Relaxed structures from a DFT study of the intrinsic stacking fault on (111) in a random zinc-blende Al0.75In0.25As alloy

They can include metastable forms and reference structures, such as a clean host or a free molecule. Learned potentials proposed many of the starting structures, and made any amorphous part.

The alloy (54 Al, 72 As and 18 In atoms), relaxed in r2SCAN:
144
Lattice="12.265 -7.0812 0 0 14.1624 0 -2.0442 1.1802 20.0512" pbc="T T T"
Al 12.207 -4.694 0.399
Al 10.257 -1.213 0.427
In 4.031 2.381 0.448
In 8.262 2.358 0.426
Al 2.008 5.931 0.417
Al 6.136 6.013 0.423
Al 10.216 5.96 0.393
Al 0.045 9.411 0.407
Al 8.176 9.423 0.437
In 2.013 12.938 0.435
Al 6.152 -1.238 0.494
Al 4.082 9.399 0.455
As 10.265 -1.084 2.896
As 0.082 2.299 2.866
As 2.048 5.875 2.914
As 10.221 6.035 2.871
As 6.122 6.061 2.895
As 0.139 9.381 2.89
As 8.067 9.415 2.912
As 4.062 9.469 2.936
As 6.108 -1.174 2.972
As 8.208 2.241 3.02
As 3.969 2.28 3.066
As 2.013 12.949 3.066
Al 4.048 7.125 3.709
Al 6.088 10.637 3.741
In 10.225 -3.551 3.79
Al 4.05 -0.052 3.825
Al 8.192 -0.074 3.774
Al -0.001 0.017 3.783
Al 2.001 3.533 3.766
In 6.12 3.586 3.765
In 10.295 3.572 3.811
Al 0.044 7.077 3.77
Al 8.18 7.112 3.759
Al 2.058 10.609 3.801
As 6.112 -3.405 6.207
As 8.308 -0.097 6.232
As 1.907 3.466 6.228
As 8.289 7.026 6.231
As 3.975 7.164 6.155
As 3.972 -0.047 6.283
As 0.007 7.071 6.267
As 2.019 10.641 6.281
As -0.027 14.165 6.267
As 10.199 -3.577 6.413
As 10.265 3.539 6.43
As 6.258 3.61 6.357
Al 8.166 -2.388 7.107
In 6.165 1.123 7.144
Al 1.987 1.16 7.115
Al 10.245 1.161 7.08
Al -0.029 4.714 7.086
In 4.036 4.735 7.113
Al 10.233 8.231 7.138
Al 2.011 8.304 7.056
In 6.146 8.286 7.105
Al 0.014 11.842 7.117
Al 4.057 11.799 7.11
Al 8.248 4.743 7.179
As 10.107 1.218 9.527
As 0.022 4.607 9.527
As 2.162 8.343 9.506
As 8.037 -2.473 9.564
As 4.089 -2.35 9.595
As 2.066 1.191 9.613
As 10.189 8.238 9.616
As -0.008 11.976 9.569
As 4.223 4.661 9.716
As 8.183 4.729 9.653
As 6.131 8.236 9.74
As 6.145 1.131 9.77
Al 2.06 -1.165 10.388
In 10.175 -1.232 10.444
Al -0.02 2.309 10.386
In -0.007 9.496 10.426
Al 6.125 -1.231 10.463
Al 4.113 2.337 10.456
Al 8.157 2.377 10.474
In 2.075 5.919 10.487
Al 6.179 5.899 10.516
Al 10.192 5.914 10.454
Al 8.17 9.401 10.466
Al 4.123 9.487 10.453
As -0.12 2.416 12.838
As 2.026 12.845 12.834
As 6.299 -1.286 12.921
As 4.196 2.441 12.899
As 10.074 5.81 12.918
As 8.196 9.412 12.946
As 4.107 9.487 12.935
As 8.198 2.326 12.955
As 6.118 5.931 12.987
As 10.266 -1.183 13.069
As 2.042 6.094 13.092
As -0.035 9.447 13.057
In 4.132 -0.043 13.708
Al 10.183 -3.537 13.798
Al 8.234 -0.02 13.783
Al 10.186 3.515 13.808
In 2.017 3.579 13.805
Al 6.207 3.577 13.76
Al 8.15 7.08 13.787
Al 4.122 7.175 13.795
Al 2.037 10.572 13.77
Al 6.181 10.577 13.77
In -0.052 14.132 13.787
Al -0.021 7.131 13.879
As 6.257 -3.575 16.242
As 8.312 -0.086 16.248
As 6.261 3.629 16.22
As 1.926 10.569 16.231
As 10.231 -3.574 16.274
As 3.97 0.053 16.296
As 10.209 3.518 16.283
As 0.006 7.077 16.342
As 8.189 7.094 16.269
As 4.097 7.283 16.252
As 1.913 3.488 16.417
As -0.043 14.128 16.424
Al 8.23 -2.393 17.128
In 6.177 1.165 17.115
Al 10.244 1.177 17.136
Al -0.073 4.734 17.14
In 4.084 4.8 17.108
Al 8.25 4.769 17.113
Al 2.015 8.284 17.138
Al 6.178 8.288 17.12
Al 10.193 8.268 17.121
Al -0.037 11.754 17.117
Al 1.983 1.155 17.173
In 4.076 11.756 17.158
As 10.129 -5.813 19.583
As 8.138 -2.363 19.634
As 2.159 1.102 19.612
As 10.194 1.182 19.623
As -0.155 4.803 19.602
As 8.343 4.815 19.596
As 2.022 8.259 19.634
As 6.136 8.288 19.607
As 0.028 11.647 19.584
As 6.149 1.034 19.723
As 4.108 4.878 19.721
As 4.078 11.755 19.786

The alloy (54 Al, 72 As and 18 In atoms), relaxed in r2SCAN:
144
Lattice="12.265 -7.0812 0 0 14.1624 0 0 -2.3604 20.0515" pbc="T T T"
Al 8.233 -4.793 0.449
Al 1.987 -1.165 0.405
In 10.299 -1.217 0.39
Al 0.007 2.346 0.404
Al 12.256 2.423 0.391
Al 2.092 5.876 0.406
Al 6.145 5.901 0.443
Al 10.193 5.895 0.408
In 6.088 -1.154 0.48
Al 4.037 2.385 0.459
Al 8.2 2.467 0.464
In 4.05 9.387 0.46
As 8.174 -4.723 2.939
As 2.121 -1.245 2.873
As 4.083 2.334 2.946
As 0.031 2.465 2.877
As 8.176 2.51 2.926
As 2.193 5.845 2.889
As 10.094 5.874 2.889
As 6.118 5.95 2.929
As -0.001 9.577 2.871
As 10.255 -1.318 2.991
As 6.016 -1.258 3.092
As 4.054 9.41 3.084
Al 6.096 3.595 3.702
Al 8.139 7.104 3.747
In 12.253 -7.087 3.768
Al 6.11 -3.601 3.811
Al 10.235 -3.619 3.778
Al 4.039 -0.011 3.782
In 8.18 0.029 3.774
Al 2.075 3.541 3.769
Al 10.228 3.577 3.762
In 0.071 7.106 3.796
Al 4.11 7.072 3.809
Al 2.038 10.638 3.792
As 10.352 -3.638 6.234
As 3.948 -0.078 6.24
As 10.335 3.49 6.233
As 6.02 3.629 6.151
As 8.159 7.222 6.211
As 6.024 -3.595 6.274
As 2.044 3.532 6.265
As 4.066 7.099 6.287
As 2.016 10.622 6.273
As 12.238 -7.116 6.398
As 8.311 0.063 6.363
As 0.046 7.079 6.42
Al 10.211 -5.927 7.114
Al 4.037 -2.388 7.111
In 8.21 -2.424 7.149
Al 2.007 1.175 7.083
In 6.084 1.195 7.103
Al 0.022 4.704 7.082
In 8.19 4.749 7.104
Al 4.052 4.762 7.054
Al 2.058 8.299 7.119
Al 6.104 8.258 7.117
Al 0.013 11.777 7.136
Al 10.298 1.204 7.176
As 12.15 -2.322 9.53
As 2.057 1.074 9.523
As 4.201 4.806 9.503
As 10.075 -6.01 9.572
As 4.11 -2.352 9.608
As 10.229 1.19 9.649
As 12.233 4.702 9.611
As 6.134 8.274 9.603
As 2.037 8.437 9.575
As 6.27 1.122 9.708
As 8.173 4.704 9.738
As 8.19 -2.409 9.773
Al 2.026 -1.227 10.372
Al 6.156 -1.205 10.446
In 2.034 5.956 10.433
Al 4.107 9.457 10.398
Al 8.165 -4.766 10.481
In 12.212 -4.771 10.455
Al 10.201 -1.162 10.475
In 4.12 2.379 10.473
Al 8.226 2.365 10.503
Al 12.235 2.377 10.451
Al 6.161 5.945 10.457
Al 10.218 5.861 10.465
As 1.932 -1.121 12.821
As 4.077 9.302 12.847
As 8.334 -4.822 12.944
As 6.24 -1.106 12.887
As 12.118 2.269 12.915
As 6.142 5.937 12.94
As 10.251 5.866 12.944
As 10.242 -1.218 12.957
As 8.173 2.396 12.972
As 0.035 2.348 13.081
As 4.088 2.555 13.077
As 2.004 5.899 13.065
Al 8.245 0.043 13.73
Al 8.227 7.022 13.75
Al 12.24 -7.091 13.804
In 6.168 -3.573 13.752
Al 10.273 -3.558 13.811
In 4.069 0.043 13.784
Al 12.225 -0.022 13.811
Al 10.202 3.539 13.799
Al 6.173 3.62 13.789
Al 4.071 7.027 13.783
In 1.991 10.598 13.767
Al 2.02 3.575 13.873
As 8.287 0.11 16.176
As 6.154 3.715 16.249
As 8.31 7.018 16.207
As 10.352 -3.616 16.285
As 0.036 -0.053 16.285
As 12.241 -0.008 16.287
As 2.05 3.514 16.331
As 10.241 3.553 16.29
As 3.951 7.025 16.251
As 6.001 -3.466 16.352
As 3.968 -0.043 16.39
As 1.995 10.605 16.395
Al 10.284 -5.963 17.078
In 8.219 -2.32 17.126
Al 10.257 1.22 17.114
Al 0.053 4.731 17.132
Al 4.068 4.713 17.101
Al 8.221 4.733 17.131
In 6.139 8.199 17.101
Al 1.987 8.25 17.112
Al 3.987 -2.353 17.189
Al 1.997 1.178 17.164
In 6.128 1.241 17.151
Al 12.243 4.715 17.173
As 10.233 -6.051 19.552
As 3.944 -2.283 19.643
As 2.012 1.182 19.645
As 10.217 1.21 19.603
As 4.118 4.576 19.569
As 8.17 4.688 19.625
As 0.159 4.813 19.609
As 1.96 8.333 19.579
As 8.198 -2.199 19.733
As 12.22 4.721 19.667
As 6.251 8.177 19.704
As 6.114 1.185 19.785

The alloy (54 Al, 72 As and 18 In atoms), relaxed in r2SCAN:
144
Lattice="12.265 -7.0812 0 0 14.1624 0 2.0442 1.1802 20.0527" pbc="T T T"
Al 12.227 -4.725 0.414
Al 10.27 -1.252 0.45
Al 4.024 2.386 0.431
Al 2.059 5.89 0.394
Al 6.103 5.949 0.446
Al 10.218 5.984 0.394
In 0.047 9.426 0.359
Al 4.117 9.389 0.448
Al 8.213 9.403 0.447
Al 2.03 13.03 0.403
In 6.103 -1.211 0.487
In 8.169 2.405 0.481
As 12.138 -4.748 2.893
As 10.214 -1.19 2.939
As 4.164 2.3 2.893
As 6.134 5.89 2.937
As 2.078 6.01 2.87
As 10.207 6.036 2.871
As 4.219 9.378 2.922
As 8.175 9.468 2.932
As 2.042 13.111 2.88
As 12.279 2.231 2.964
As 6.105 -1.205 3.108
As 8.074 2.288 3.091
Al 8.149 7.123 3.709
Al 12.257 7.106 3.74
Al 10.185 -3.524 3.752
Al 8.161 -0.054 3.819
Al 12.276 -0.072 3.76
Al 4.081 0.016 3.804
In 2.029 3.54 3.772
Al 6.093 3.539 3.77
In 10.224 3.581 3.785
Al 4.12 7.076 3.781
In 2.093 10.642 3.803
Al 6.158 10.605 3.8
As 10.203 -3.399 6.214
As 12.397 -0.092 6.221
As 5.999 3.465 6.231
As 12.373 7.028 6.218
As 8.071 7.166 6.155
As 4.059 0 6.281
As 8.072 -0.049 6.28
As 4.091 7.067 6.274
As 6.113 10.636 6.28
As 2.016 3.507 6.401
As 10.357 3.61 6.37
As 2.084 10.618 6.425
Al 8.146 -2.363 7.112
Al 12.256 -2.38 7.108
Al 2.05 1.152 7.132
Al 6.081 1.156 7.111
Al 4.056 4.71 7.083
In 8.128 4.735 7.112
Al 2.066 8.243 7.082
Al 6.1 8.3 7.054
In 10.238 8.29 7.107
Al 4.103 11.835 7.116
In 10.26 1.121 7.152
Al 12.342 4.75 7.182
As 4.107 4.605 9.522
As 1.925 8.296 9.53
As 6.245 8.344 9.504
As 12.12 -2.467 9.565
As 8.174 -2.351 9.596
As 2.006 1.155 9.61
As 6.152 1.188 9.609
As 4.078 11.971 9.573
As 8.313 4.658 9.716
As 12.27 4.731 9.655
As 10.218 8.241 9.741
As 10.236 1.132 9.777
Al 6.148 -1.166 10.391
Al 4.064 2.307 10.374
In 1.998 5.846 10.446
In 4.075 9.492 10.434
Al 12.26 -4.757 10.464
Al 10.205 -1.23 10.469
Al 8.199 2.332 10.452
Al 12.248 2.381 10.481
In 6.163 5.919 10.475
Al 10.267 5.903 10.513
Al 8.207 9.486 10.455
Al 2.014 12.994 10.457
As 6.122 -1.316 12.839
As 3.968 2.417 12.825
As 12.296 -4.744 12.942
As 10.375 -1.283 12.928
As 8.284 2.435 12.893
As 8.195 9.486 12.938
As 1.898 12.888 12.923
As 12.294 2.332 12.965
As 10.215 5.937 12.983
As 2.094 5.893 13.07
As 6.138 6.099 13.078
As 4.049 9.44 13.067
In 8.214 -0.036 13.748
Al 10.29 3.581 13.743
Al 10.276 -3.59 13.763
In 4.038 -0.027 13.77
Al 12.319 -0.023 13.768
Al 2.016 3.543 13.811
In 6.104 3.584 13.778
Al 12.245 7.09 13.789
Al 8.217 7.173 13.794
Al 2.016 10.601 13.84
Al 6.12 10.57 13.768
Al 4.075 7.118 13.882
As 10.355 -3.588 16.229
As 12.392 -0.094 16.223
As 10.332 3.637 16.195
As 6.003 10.564 16.227
As 8.048 0.064 16.349
As 2.067 3.505 16.296
As 4.104 7.054 16.345
As 12.281 7.112 16.271
As 8.19 7.275 16.254
As 2.04 10.607 16.33
As 4.043 -0.023 16.398
As 5.995 3.492 16.381
In 8.17 -2.428 17.121
Al 12.322 -2.397 17.115
Al 2.027 1.183 17.147
In 10.283 1.184 17.103
In 8.156 4.789 17.108
Al 12.306 4.783 17.09
Al 2.068 8.227 17.108
Al 6.108 8.277 17.128
Al 10.262 8.284 17.136
Al 4.074 11.79 17.141
Al 6.039 1.184 17.181
Al 4.034 4.718 17.186
As 12.252 -2.393 19.616
As 2.035 1.206 19.627
As 6.042 1.261 19.633
As 12.276 4.879 19.555
As 2.051 8.116 19.573
As 6.116 8.26 19.619
As 10.201 8.262 19.632
As 4.254 11.876 19.615
As 10.343 1.116 19.706
As 4.037 4.72 19.677
As 8.044 4.807 19.724
As 8.204 11.645 19.731

The alloy (54 Al, 72 As and 18 In atoms), relaxed in r2SCAN:
144
Lattice="12.265 -7.0812 0 0 14.1624 0 0 -2.3604 20.0518" pbc="T T T"
Al 10.207 -5.892 0.379
Al 1.994 1.219 0.411
In 10.288 1.218 0.364
Al 0.021 4.669 0.396
Al 12.237 4.726 0.38
Al 4.054 4.783 0.434
Al 2.079 8.233 0.39
Al 6.149 8.208 0.437
In 4.036 11.757 0.442
Al 8.231 -2.465 0.455
In 6.076 1.215 0.462
Al 8.2 4.811 0.451
As 10.107 -5.884 2.847
As 8.173 -2.51 2.928
As 12.26 -2.488 2.876
As 2.125 1.24 2.886
As 8.189 4.747 2.947
As 4.049 4.774 2.921
As 6.116 8.231 2.919
As 2.184 8.327 2.867
As 0.024 11.682 2.859
As 10.246 1.31 2.958
As 4.092 -2.347 3.064
As 6.003 1.258 3.072
Al 10.228 -3.604 3.743
Al 6.096 3.623 3.73
Al 8.143 7.099 3.741
In 12.252 -7.093 3.76
Al 6.11 -3.599 3.772
Al 4.041 0.003 3.809
In 8.173 -0.021 3.767
Al 2.059 3.544 3.766
Al 10.237 3.59 3.784
In 0.065 7.073 3.792
Al 4.105 7.097 3.768
Al 2.061 10.618 3.783
As 6.017 -3.586 6.249
As 10.36 -3.627 6.213
As 6.031 3.656 6.183
As 8.165 7.237 6.211
As 3.957 -0.079 6.267
As 2.053 3.534 6.27
As 10.329 3.499 6.258
As 4.064 7.122 6.26
As 2.014 10.611 6.272
As 12.242 -7.117 6.395
As 8.308 0.038 6.362
As 0.042 7.062 6.421
Al 10.22 -5.915 7.101
Al 4.033 -2.394 7.116
Al 2.011 1.176 7.085
In 6.097 1.205 7.105
Al 0.026 4.696 7.09
Al 4.052 4.786 7.052
In 8.198 4.773 7.136
Al 2.052 8.292 7.115
Al 6.102 8.27 7.101
Al 0.016 11.776 7.142
In 8.209 -2.443 7.156
Al 10.292 1.195 7.167
As 12.148 -2.329 9.537
As 2.059 1.07 9.526
As 4.198 4.816 9.504
As 10.081 -6.005 9.562
As 4.109 -2.357 9.613
As 10.226 1.186 9.643
As 12.237 4.701 9.617
As 6.131 8.276 9.59
As 2.032 8.429 9.57
As 6.275 1.122 9.712
As 8.187 -2.416 9.776
As 8.177 4.707 9.765
Al 2.027 -1.229 10.384
Al 6.155 -1.206 10.447
Al 12.232 2.372 10.448
In 2.03 5.955 10.442
Al 4.101 9.452 10.392
Al 8.165 -4.773 10.474
In 12.218 -4.775 10.462
Al 10.199 -1.163 10.472
In 4.122 2.384 10.464
Al 8.228 2.361 10.517
Al 10.224 5.871 10.469
Al 6.16 5.955 10.459
As 1.932 -1.12 12.836
As 4.069 9.303 12.839
As 8.335 -4.822 12.935
As 6.239 -1.104 12.888
As 12.113 2.265 12.913
As 10.255 5.881 12.946
As 6.147 5.953 12.942
As 10.238 -1.214 12.953
As 8.172 2.395 12.988
As 0.046 2.352 13.086
As 4.094 2.562 13.068
As 2.002 5.904 13.073
In 6.165 -3.578 13.733
Al 8.243 0.035 13.748
Al 12.242 -7.083 13.821
Al 10.276 -3.558 13.789
Al 12.219 -0.026 13.819
In 4.071 0.051 13.786
Al 6.172 3.635 13.786
Al 10.203 3.551 13.788
Al 4.073 7.033 13.783
Al 8.232 7.033 13.765
In 1.984 10.592 13.772
Al 2.033 3.58 13.878
As 8.285 0.078 16.205
As 6.149 3.737 16.244
As 3.954 7.029 16.248
As 8.318 7.034 16.23
As 10.355 -3.621 16.254
As 5.993 -3.487 16.329
As 0.034 -0.044 16.307
As 12.227 -0.028 16.299
As 2.07 3.515 16.338
As 10.242 3.57 16.271
As 3.976 -0.044 16.393
As 1.983 10.583 16.402
Al 10.289 -5.935 17.104
Al 3.983 -2.368 17.15
In 8.214 -2.377 17.121
Al 10.251 1.243 17.083
In 6.134 1.262 17.121
Al 0.051 4.698 17.121
Al 4.072 4.735 17.124
Al 8.222 4.739 17.121
Al 1.977 8.222 17.11
In 6.135 8.195 17.121
Al 2.006 1.18 17.164
Al 12.248 4.718 17.17
As 10.182 1.333 19.545
As 10.26 -5.921 19.59
As 3.941 -2.318 19.579
As 2.059 1.189 19.636
As 0.132 4.622 19.589
As 4.113 4.742 19.606
As 8.188 4.751 19.606
As 1.903 8.165 19.569
As 8.171 -2.502 19.723
As 6.144 1.357 19.738
As 12.244 4.733 19.656
As 6.225 8.166 19.73

The alloy (54 Al, 72 As and 18 In atoms), relaxed in r2SCAN:
144
Lattice="12.265 -7.0812 0 0 14.1624 0 2.0442 1.1802 20.0546" pbc="T T T"
Al 12.237 4.761 0.333
Al 12.263 -2.39 0.378
Al 1.985 1.194 0.403
In 10.271 1.172 0.437
Al 4.072 4.781 0.417
Al 8.174 4.813 0.419
Al 2.056 8.2 0.389
Al 6.145 8.224 0.443
Al 10.223 8.277 0.423
In 4.056 11.77 0.431
Al 8.224 -2.437 0.457
In 6.091 1.207 0.467
As 12.145 -2.342 2.846
As 12.285 4.839 2.786
As 8.17 -2.377 2.936
As 2.063 1.062 2.875
As 4.165 4.782 2.893
As 8.069 4.808 2.891
As 2.047 8.124 2.872
As 6.106 8.291 2.927
As 10.219 8.282 2.925
As 4.217 11.868 3.042
As 10.218 1.058 3.058
As 6.138 1.195 3.085
Al 10.188 -3.529 3.742
In 10.22 3.579 3.749
Al 8.147 7.134 3.709
Al 12.268 7.098 3.729
Al 8.148 -0.053 3.81
Al 12.285 -0.067 3.76
Al 4.099 0.022 3.831
In 2.023 3.532 3.767
Al 6.12 3.563 3.762
Al 4.109 7.081 3.775
In 2.054 10.605 3.791
Al 6.174 10.618 3.792
As 10.215 -3.395 6.213
As 12.412 -0.094 6.228
As 6.023 3.475 6.232
As 12.375 7.023 6.217
As 8.079 7.18 6.164
As 8.056 -0.052 6.279
As 4.062 0.004 6.308
As 10.351 3.603 6.345
As 4.097 7.078 6.276
As 6.12 10.65 6.279
As 2.027 3.505 6.401
As 2.063 10.603 6.42
Al 8.155 -2.362 7.116
Al 12.268 -2.382 7.11
In 10.258 1.113 7.136
Al 2.048 1.153 7.138
Al 6.083 1.166 7.124
Al 4.07 4.716 7.074
In 8.144 4.749 7.12
Al 2.07 8.239 7.099
Al 6.106 8.313 7.054
In 10.249 8.296 7.117
Al 4.092 11.828 7.104
Al 12.329 4.744 7.177
As 4.112 4.606 9.518
As 1.934 8.296 9.543
As 6.249 8.351 9.506
As 12.127 -2.467 9.569
As 8.179 -2.347 9.6
As 2.008 1.158 9.614
As 6.155 1.192 9.618
As 12.268 4.73 9.65
As 4.075 11.966 9.563
As 8.32 4.663 9.721
As 10.236 1.132 9.763
As 10.223 8.245 9.751
Al 6.143 -1.169 10.385
Al 4.066 2.309 10.382
In 4.081 9.495 10.446
Al 2.013 12.993 10.449
Al 12.265 -4.755 10.473
Al 10.212 -1.227 10.469
Al 8.204 2.334 10.451
Al 12.245 2.377 10.472
In 2.004 5.845 10.453
In 6.166 5.923 10.472
Al 10.272 5.906 10.52
Al 8.209 9.491 10.46
As 6.108 -1.323 12.832
As 3.968 2.413 12.834
As 10.378 -1.283 12.929
As 8.282 2.435 12.891
As 8.19 9.489 12.943
As 1.89 12.887 12.915
As 12.296 -4.749 12.952
As 12.284 2.323 12.953
As 10.212 5.934 12.99
As 2.092 5.892 13.078
As 6.139 6.1 13.076
As 4.046 9.441 13.078
In 8.205 -0.042 13.726
Al 10.29 3.575 13.742
Al 10.276 -3.59 13.76
In 4.028 -0.036 13.779
Al 12.32 -0.023 13.781
Al 2.018 3.542 13.817
In 6.106 3.587 13.78
Al 12.243 7.084 13.798
Al 8.216 7.176 13.796
Al 1.999 10.598 13.821
Al 6.116 10.573 13.784
Al 4.077 7.116 13.885
As 10.364 -3.586 16.224
As 12.4 -0.085 16.244
As 10.335 3.625 16.195
As 8.037 0.057 16.321
As 2.077 3.511 16.301
As 4.114 7.057 16.348
As 12.281 7.102 16.285
As 8.198 7.282 16.255
As 2.009 10.604 16.301
As 6.002 10.576 16.25
As 4.029 -0.039 16.411
As 6.008 3.5 16.386
In 8.186 -2.421 17.117
Al 12.327 -2.396 17.111
Al 2.021 1.191 17.144
Al 6.031 1.179 17.145
In 10.262 1.17 17.094
In 8.174 4.794 17.098
Al 12.294 4.771 17.113
Al 2.086 8.247 17.103
Al 6.117 8.282 17.128
Al 10.272 8.29 17.135
Al 4.027 11.76 17.131
Al 4.047 4.723 17.185
As 12.289 -2.383 19.603
As 2.011 1.213 19.614
As 5.994 1.233 19.575
As 12.222 4.839 19.589
As 2.153 8.17 19.561
As 6.157 8.287 19.61
As 10.239 8.308 19.626
As 3.955 11.697 19.598
As 8.28 -2.45 19.723
As 10.211 1.042 19.689
As 4.094 4.727 19.669
As 8.183 4.877 19.707

The alloy (54 Al, 72 As and 18 In atoms), relaxed in r2SCAN:
144
Lattice="12.265 -7.0812 0 0 14.1624 0 -2.0442 1.1802 20.0534" pbc="T T T"
Al 8.219 -2.433 0.43
Al 1.981 1.21 0.42
In 10.281 1.183 0.426
Al 0.027 4.703 0.397
Al 4.04 4.781 0.417
Al 8.206 4.826 0.368
Al 2.045 8.234 0.407
Al 10.228 8.256 0.389
Al -0.008 11.836 0.383
In 4.033 11.757 0.442
In 6.097 1.182 0.47
Al 6.159 8.217 0.455
As 8.207 4.843 2.815
As 8.074 -2.356 2.887
As 2.046 1.196 2.908
As 0.079 4.782 2.876
As 3.953 4.804 2.889
As 10.24 8.144 2.864
As 2.017 8.304 2.9
As 6.133 8.256 2.95
As 0.14 11.869 2.862
As 10.231 1.061 3.042
As 6.109 1.04 3.084
As 4.066 11.787 3.064
Al 0.032 0.009 3.747
Al 2.016 3.534 3.73
In 6.12 3.577 3.731
Al 4.044 7.13 3.708
In 10.222 -3.559 3.783
Al 8.18 -0.079 3.802
Al 4.02 -0.029 3.816
In 10.271 3.575 3.806
Al 0.047 7.074 3.797
Al 8.19 7.096 3.751
Al 2.044 10.622 3.787
Al 6.108 10.615 3.762
As 6.124 -3.401 6.229
As 1.93 3.454 6.207
As 8.29 7.029 6.232
As 3.981 7.178 6.164
As -0.017 14.157 6.246
As 8.309 -0.098 6.262
As 3.949 -0.038 6.282
As 6.263 3.608 6.332
As 0.021 7.064 6.294
As 2.003 10.645 6.275
As 10.208 -3.579 6.412
As 10.25 3.538 6.431
Al 8.177 -2.39 7.127
In 6.153 1.124 7.14
Al 1.979 1.161 7.125
Al 10.251 1.16 7.09
Al -0.009 4.702 7.077
In 4.046 4.738 7.104
Al 10.243 8.226 7.124
Al 2.015 8.312 7.065
In 6.153 8.289 7.123
Al 0.002 11.841 7.114
Al 4.049 11.801 7.099
Al 8.24 4.746 7.177
As 10.11 1.22 9.537
As 0.027 4.602 9.52
As 2.163 8.354 9.513
As 8.041 -2.47 9.581
As 4.087 -2.347 9.588
As 2.059 1.192 9.619
As 10.191 8.236 9.605
As -0.012 11.976 9.569
As 4.227 4.66 9.71
As 8.176 4.729 9.65
As 6.14 1.134 9.766
As 6.132 8.242 9.755
Al 2.059 -1.167 10.388
Al -0.024 2.309 10.389
Al 10.186 5.914 10.448
In -0.007 9.499 10.439
Al 6.12 -1.226 10.466
In 10.185 -1.233 10.45
Al 4.11 2.336 10.452
Al 8.153 2.377 10.472
In 2.079 5.922 10.472
Al 6.178 5.902 10.519
Al 8.18 9.401 10.47
Al 4.123 9.494 10.464
As -0.116 2.415 12.839
As 2.028 12.84 12.835
As 6.29 -1.278 12.926
As 4.197 2.435 12.893
As 10.07 5.805 12.912
As 8.211 9.413 12.948
As 4.109 9.49 12.948
As 8.195 2.323 12.953
As 6.124 5.935 12.99
As 10.275 -1.19 13.076
As 2.053 6.098 13.076
As -0.037 9.442 13.071
In 4.119 -0.039 13.734
Al 6.202 3.579 13.748
Al 10.194 -3.541 13.817
Al 8.237 -0.024 13.78
Al 10.178 3.514 13.811
In 2.024 3.586 13.787
Al 8.158 7.084 13.795
Al 4.126 7.174 13.8
Al 2.031 10.572 13.783
Al 6.193 10.579 13.76
In -0.056 14.127 13.771
Al -0.008 7.119 13.883
As 6.276 -3.572 16.225
As 8.315 -0.085 16.244
As 6.243 3.637 16.203
As 1.909 10.574 16.248
As 10.246 -3.577 16.301
As 3.945 0.059 16.33
As 10.186 3.518 16.288
As 0.028 7.059 16.346
As 8.193 7.104 16.279
As 4.1 7.278 16.261
As 1.922 3.497 16.392
As -0.058 14.124 16.401
Al 8.245 -2.391 17.126
In 6.177 1.177 17.081
Al 10.267 1.166 17.104
In 4.079 4.795 17.13
Al 8.219 4.774 17.104
Al 2.024 8.286 17.142
Al 6.178 8.298 17.11
Al 10.203 8.263 17.147
In 4.088 11.74 17.121
Al -0.068 11.763 17.113
Al 1.936 1.177 17.159
Al -0.047 4.72 17.166
As 10.204 -5.883 19.622
As 8.218 -2.378 19.626
As 1.895 1.227 19.593
As 0.002 4.722 19.638
As 8.165 4.845 19.578
As -1.924 8.176 19.564
As 2.061 8.298 19.633
As 6.148 8.318 19.587
As -0.142 11.704 19.573
As 6.138 1.049 19.672
As 4.091 4.877 19.749
As 4.18 11.709 19.728
